Relaxed structures from a DFT study of CH3CCC(CH3)O adsorbed on Mo(110)

They can include metastable forms and reference structures, such as a clean host or a free molecule. Learned potentials proposed many of the starting structures, and made any amorphous part.

A slab (C5H6Mo64O), relaxed in rev-vdW-DF2 with the first 32 atoms held:
76
Lattice="10.9074 0 0 -3.6358 10.2836 0 0 0 25" pbc="T T F"
Mo 0 0 6
Mo 2.727 0 6
Mo 5.454 0 6
Mo 8.181 0 6
Mo -0.909 2.571 6
Mo 1.818 2.571 6
Mo 4.545 2.571 6
Mo 7.272 2.571 6
Mo -1.818 5.142 6
Mo 0.909 5.142 6
Mo 3.636 5.142 6
Mo 6.363 5.142 6
Mo -2.727 7.713 6
Mo 0 7.713 6
Mo 2.727 7.713 6
Mo 5.454 7.713 6
Mo 0.909 1.285 8.226
Mo 3.636 1.285 8.226
Mo 6.363 1.285 8.226
Mo 9.089 1.285 8.226
Mo 0 3.856 8.226
Mo 2.727 3.856 8.226
Mo 5.454 3.856 8.226
Mo 8.181 3.856 8.226
Mo -0.909 6.427 8.226
Mo 1.818 6.427 8.226
Mo 4.545 6.427 8.226
Mo 7.272 6.427 8.226
Mo -1.818 8.998 8.226
Mo 0.909 8.998 8.226
Mo 3.636 8.998 8.226
Mo 6.363 8.998 8.226
Mo 1.835 2.6 10.425
Mo 4.539 10.273 10.444
Mo 2.739 0.006 10.461
Mo -0.885 2.56 10.487
Mo 4.553 2.571 10.457
Mo 7.27 2.568 10.461
Mo -1.813 5.14 10.453
Mo 3.643 5.149 10.462
Mo 6.363 5.147 10.461
Mo 0.906 5.153 10.451
Mo -0.01 7.719 10.459
Mo 2.719 7.706 10.463
Mo 5.442 7.713 10.459
Mo 8.174 7.729 10.485
Mo -3.635 10.281 10.505
Mo 1.819 10.276 10.451
Mo 3.685 1.27 12.612
Mo 6.378 1.277 12.602
Mo 2.741 3.85 12.567
Mo 5.431 3.85 12.621
Mo 8.098 3.883 12.577
Mo -0.92 6.391 12.585
Mo 1.8 6.402 12.591
Mo 4.535 6.426 12.593
Mo 7.263 6.39 12.583
Mo 0.878 8.996 12.6
Mo 3.648 8.999 12.6
Mo 1.057 1.276 12.657
Mo 9.039 1.307 12.693
Mo -0.034 3.828 12.672
Mo -1.783 8.912 12.703
Mo 6.3 9.002 12.668
C -0.391 2.23 14.14
C 10.517 0.802 14.186
O 7.734 8.88 14.317
C -3.016 10.215 14.672
H -0.275 4.253 15.008
C -0.33 3.181 15.32
C 1.461 0.144 15.9
H 0.554 2.998 15.95
H 9.661 3.097 15.927
H -1.281 9.789 15.862
H 1.785 1.188 15.992
H -2.758 10.155 16.798

A slab (C5H6Mo64O), relaxed in rev-vdW-DF2 with the first 32 atoms held:
76
Lattice="10.9074 0 0 -3.6358 10.2836 0 0 0 25" pbc="T T F"
Mo 0 0 6
Mo 2.727 0 6
Mo 5.454 0 6
Mo 8.181 0 6
Mo -0.909 2.571 6
Mo 1.818 2.571 6
Mo 4.545 2.571 6
Mo 7.272 2.571 6
Mo -1.818 5.142 6
Mo 0.909 5.142 6
Mo 3.636 5.142 6
Mo 6.363 5.142 6
Mo -2.727 7.713 6
Mo 0 7.713 6
Mo 2.727 7.713 6
Mo 5.454 7.713 6
Mo 0.909 1.285 8.226
Mo 3.636 1.285 8.226
Mo 6.363 1.285 8.226
Mo 9.089 1.285 8.226
Mo 0 3.856 8.226
Mo 2.727 3.856 8.226
Mo 5.454 3.856 8.226
Mo 8.181 3.856 8.226
Mo -0.909 6.427 8.226
Mo 1.818 6.427 8.226
Mo 4.545 6.427 8.226
Mo 7.272 6.427 8.226
Mo -1.818 8.998 8.226
Mo 0.909 8.998 8.226
Mo 3.636 8.998 8.226
Mo 6.363 8.998 8.226
Mo 1.808 2.546 10.439
Mo 6.382 5.176 10.426
Mo 5.469 7.725 10.441
Mo 5.445 0 10.483
Mo 10.904 0 10.468
Mo 4.532 2.563 10.468
Mo 7.264 2.568 10.469
Mo 9.995 2.568 10.455
Mo -1.814 5.14 10.461
Mo 0.915 5.143 10.462
Mo 3.661 5.154 10.471
Mo -2.721 7.718 10.466
Mo 0.005 7.71 10.458
Mo 2.737 7.699 10.485
Mo -0.922 10.268 10.456
Mo 4.54 10.277 10.466
Mo 0.908 1.283 12.594
Mo 9.068 1.276 12.595
Mo -0.032 3.837 12.611
Mo 2.624 3.835 12.627
Mo 5.575 3.834 12.599
Mo 8.234 3.846 12.612
Mo -0.888 6.419 12.602
Mo 7.221 6.428 12.587
Mo -1.801 9.024 12.595
Mo 0.937 8.974 12.619
Mo 3.629 8.983 12.596
Mo 6.355 8.972 12.607
Mo 3.642 1.298 12.671
Mo 6.344 1.259 12.695
Mo 4.57 6.379 12.685
Mo 1.736 6.453 12.667
C 4.154 3.344 14.111
O 3.185 5.516 14.112
C 5.064 2.254 14.247
C 3.196 4.209 14.711
H 6.502 1.185 15.499
C 5.644 1.873 15.595
H 1.472 4.587 15.929
C 2.45 4.088 15.995
H 5.989 2.769 16.138
H 4.882 1.356 16.203
H 2.289 3.027 16.232
H 3.021 4.551 16.82

A slab (C5H6Mo64O), relaxed in rev-vdW-DF2 with the first 32 atoms held:
76
Lattice="10.9074 0 0 -3.6358 10.2836 0 0 0 25" pbc="T T F"
Mo 0 0 6
Mo 2.727 0 6
Mo 5.454 0 6
Mo 8.181 0 6
Mo -0.909 2.571 6
Mo 1.818 2.571 6
Mo 4.545 2.571 6
Mo 7.272 2.571 6
Mo -1.818 5.142 6
Mo 0.909 5.142 6
Mo 3.636 5.142 6
Mo 6.363 5.142 6
Mo -2.727 7.713 6
Mo 0 7.713 6
Mo 2.727 7.713 6
Mo 5.454 7.713 6
Mo 0.909 1.285 8.226
Mo 3.636 1.285 8.226
Mo 6.363 1.285 8.226
Mo 9.089 1.285 8.226
Mo 0 3.856 8.226
Mo 2.727 3.856 8.226
Mo 5.454 3.856 8.226
Mo 8.181 3.856 8.226
Mo -0.909 6.427 8.226
Mo 1.818 6.427 8.226
Mo 4.545 6.427 8.226
Mo 7.272 6.427 8.226
Mo -1.818 8.998 8.226
Mo 0.909 8.998 8.226
Mo 3.636 8.998 8.226
Mo 6.363 8.998 8.226
Mo 4.532 2.547 10.439
Mo 1.812 2.57 10.45
Mo 0.916 5.147 10.447
Mo -1.801 5.163 10.437
Mo 1.803 10.272 10.442
Mo 8.168 0.017 10.478
Mo -0.907 2.565 10.457
Mo 7.244 2.575 10.491
Mo 3.641 5.138 10.474
Mo 6.37 5.144 10.492
Mo -2.718 7.719 10.459
Mo 0.005 7.72 10.46
Mo 2.726 7.721 10.454
Mo 5.466 7.708 10.484
Mo -0.919 10.276 10.467
Mo 7.268 10.281 10.458
Mo 0.88 1.296 12.607
Mo 3.65 1.284 12.57
Mo 9.171 1.281 12.64
Mo 0.045 3.866 12.598
Mo 2.675 3.866 12.615
Mo 8.29 3.922 12.61
Mo -0.903 6.437 12.586
Mo 1.821 6.439 12.599
Mo -1.844 8.967 12.595
Mo 0.93 9.028 12.596
Mo 3.636 9.024 12.591
Mo 6.333 9.015 12.603
Mo 6.368 1.332 12.682
Mo 5.313 3.827 12.71
Mo 7.26 6.364 12.717
Mo 4.515 6.462 12.658
O 7.723 2.281 14.059
C 6.813 4.512 14.11
C 5.787 5.538 14.207
C 6.666 3.136 14.559
H 4.358 6.734 15.339
C 5.144 5.973 15.509
H 6.037 1.579 15.897
C 6.167 2.672 15.9
H 4.667 5.135 16.041
H 5.198 3.128 16.135
H 5.901 6.436 16.166
H 6.889 2.938 16.692

A slab (C5H6Mo64O), relaxed in rev-vdW-DF2 with the first 32 atoms held:
76
Lattice="10.9074 0 0 -3.6358 10.2836 0 0 0 25" pbc="T T F"
Mo 0 0 6
Mo 2.727 0 6
Mo 5.454 0 6
Mo 8.181 0 6
Mo -0.909 2.571 6
Mo 1.818 2.571 6
Mo 4.545 2.571 6
Mo 7.272 2.571 6
Mo -1.818 5.142 6
Mo 0.909 5.142 6
Mo 3.636 5.142 6
Mo 6.363 5.142 6
Mo -2.727 7.713 6
Mo 0 7.713 6
Mo 2.727 7.713 6
Mo 5.454 7.713 6
Mo 0.909 1.285 8.226
Mo 3.636 1.285 8.226
Mo 6.363 1.285 8.226
Mo 9.089 1.285 8.226
Mo 0 3.856 8.226
Mo 2.727 3.856 8.226
Mo 5.454 3.856 8.226
Mo 8.181 3.856 8.226
Mo -0.909 6.427 8.226
Mo 1.818 6.427 8.226
Mo 4.545 6.427 8.226
Mo 7.272 6.427 8.226
Mo -1.818 8.998 8.226
Mo 0.909 8.998 8.226
Mo 3.636 8.998 8.226
Mo 6.363 8.998 8.226
Mo 0.918 5.15 10.444
Mo 4.53 10.262 10.434
Mo 2.725 0.002 10.457
Mo 5.447 0.002 10.463
Mo -0.905 2.567 10.474
Mo 1.802 2.571 10.489
Mo 4.546 2.568 10.462
Mo 7.274 2.56 10.486
Mo -1.809 5.149 10.452
Mo 3.628 5.137 10.464
Mo 6.354 5.148 10.451
Mo -2.723 7.714 10.452
Mo 0 7.718 10.466
Mo 2.721 7.708 10.469
Mo 5.452 7.709 10.455
Mo -3.616 10.268 10.458
Mo 9.171 1.155 12.599
Mo 3.688 1.288 12.6
Mo 2.734 3.877 12.597
Mo 5.366 3.905 12.605
Mo 8.04 3.94 12.645
Mo -0.91 6.4 12.593
Mo 1.793 6.434 12.591
Mo 4.543 6.435 12.613
Mo 7.263 6.426 12.612
Mo -1.821 9.028 12.614
Mo 0.933 9.034 12.604
Mo 3.648 8.985 12.58
Mo 6.382 8.986 12.617
Mo 1.031 1.238 12.712
Mo 6.427 1.357 12.688
Mo -0.095 3.829 12.703
C 7.974 2.284 14.14
C 9.357 2.666 14.054
O 0.766 2.631 14.38
C -0.435 3.128 14.816
H 6.288 1.509 15.305
C 7.29 1.961 15.455
H 7.887 1.244 16.041
H 7.13 2.877 16.048
C -0.441 3.897 16.094
H 0.421 4.578 16.138
H -1.366 4.483 16.184
H -0.374 3.205 16.951

A slab (C5H6Mo64O), relaxed in rev-vdW-DF2 with the first 32 atoms held:
76
Lattice="10.9074 0 0 -3.6358 10.2836 0 0 0 25" pbc="T T F"
Mo 0 0 6
Mo 2.727 0 6
Mo 5.454 0 6
Mo 8.181 0 6
Mo -0.909 2.571 6
Mo 1.818 2.571 6
Mo 4.545 2.571 6
Mo 7.272 2.571 6
Mo -1.818 5.142 6
Mo 0.909 5.142 6
Mo 3.636 5.142 6
Mo 6.363 5.142 6
Mo -2.727 7.713 6
Mo 0 7.713 6
Mo 2.727 7.713 6
Mo 5.454 7.713 6
Mo 0.909 1.285 8.226
Mo 3.636 1.285 8.226
Mo 6.363 1.285 8.226
Mo 9.089 1.285 8.226
Mo 0 3.856 8.226
Mo 2.727 3.856 8.226
Mo 5.454 3.856 8.226
Mo 8.181 3.856 8.226
Mo -0.909 6.427 8.226
Mo 1.818 6.427 8.226
Mo 4.545 6.427 8.226
Mo 7.272 6.427 8.226
Mo -1.818 8.998 8.226
Mo 0.909 8.998 8.226
Mo 3.636 8.998 8.226
Mo 6.363 8.998 8.226
Mo 1.818 2.566 10.444
Mo 4.543 2.575 10.447
Mo 0.885 5.113 10.426
Mo 9.075 5.127 10.446
Mo 0.002 -0.001 10.455
Mo 5.473 0.015 10.451
Mo 7.275 2.577 10.47
Mo 9.996 2.561 10.464
Mo 3.637 5.142 10.452
Mo 6.359 5.15 10.463
Mo -2.717 7.709 10.481
Mo -0.002 7.705 10.492
Mo 2.719 7.733 10.5
Mo 5.45 7.719 10.46
Mo -0.898 10.28 10.472
Mo 4.561 10.281 10.459
Mo 0.906 1.282 12.594
Mo 3.617 1.332 12.606
Mo 6.366 1.308 12.559
Mo 9.098 1.28 12.6
Mo 2.756 3.842 12.6
Mo 0.009 3.851 12.578
Mo 5.453 3.862 12.603
Mo 8.212 3.887 12.593
Mo 1.875 6.357 12.634
Mo 4.59 6.403 12.625
Mo 7.256 6.435 12.601
Mo 6.33 9 12.605
Mo -0.891 6.436 12.686
Mo 3.672 8.93 12.694
Mo -1.829 9.012 12.663
Mo 0.935 9.144 12.71
C 0.596 7.323 14.05
C -0.557 8.17 14.19
O 2.327 8.825 14.355
C 1.954 7.464 14.594
H -1.837 9.337 15.514
C -0.981 8.644 15.566
C 2.456 6.887 15.883
H 3.556 6.915 15.926
H 2.129 5.844 15.986
H -0.151 9.175 16.062
H -1.281 7.785 16.189
H 2.064 7.47 16.737
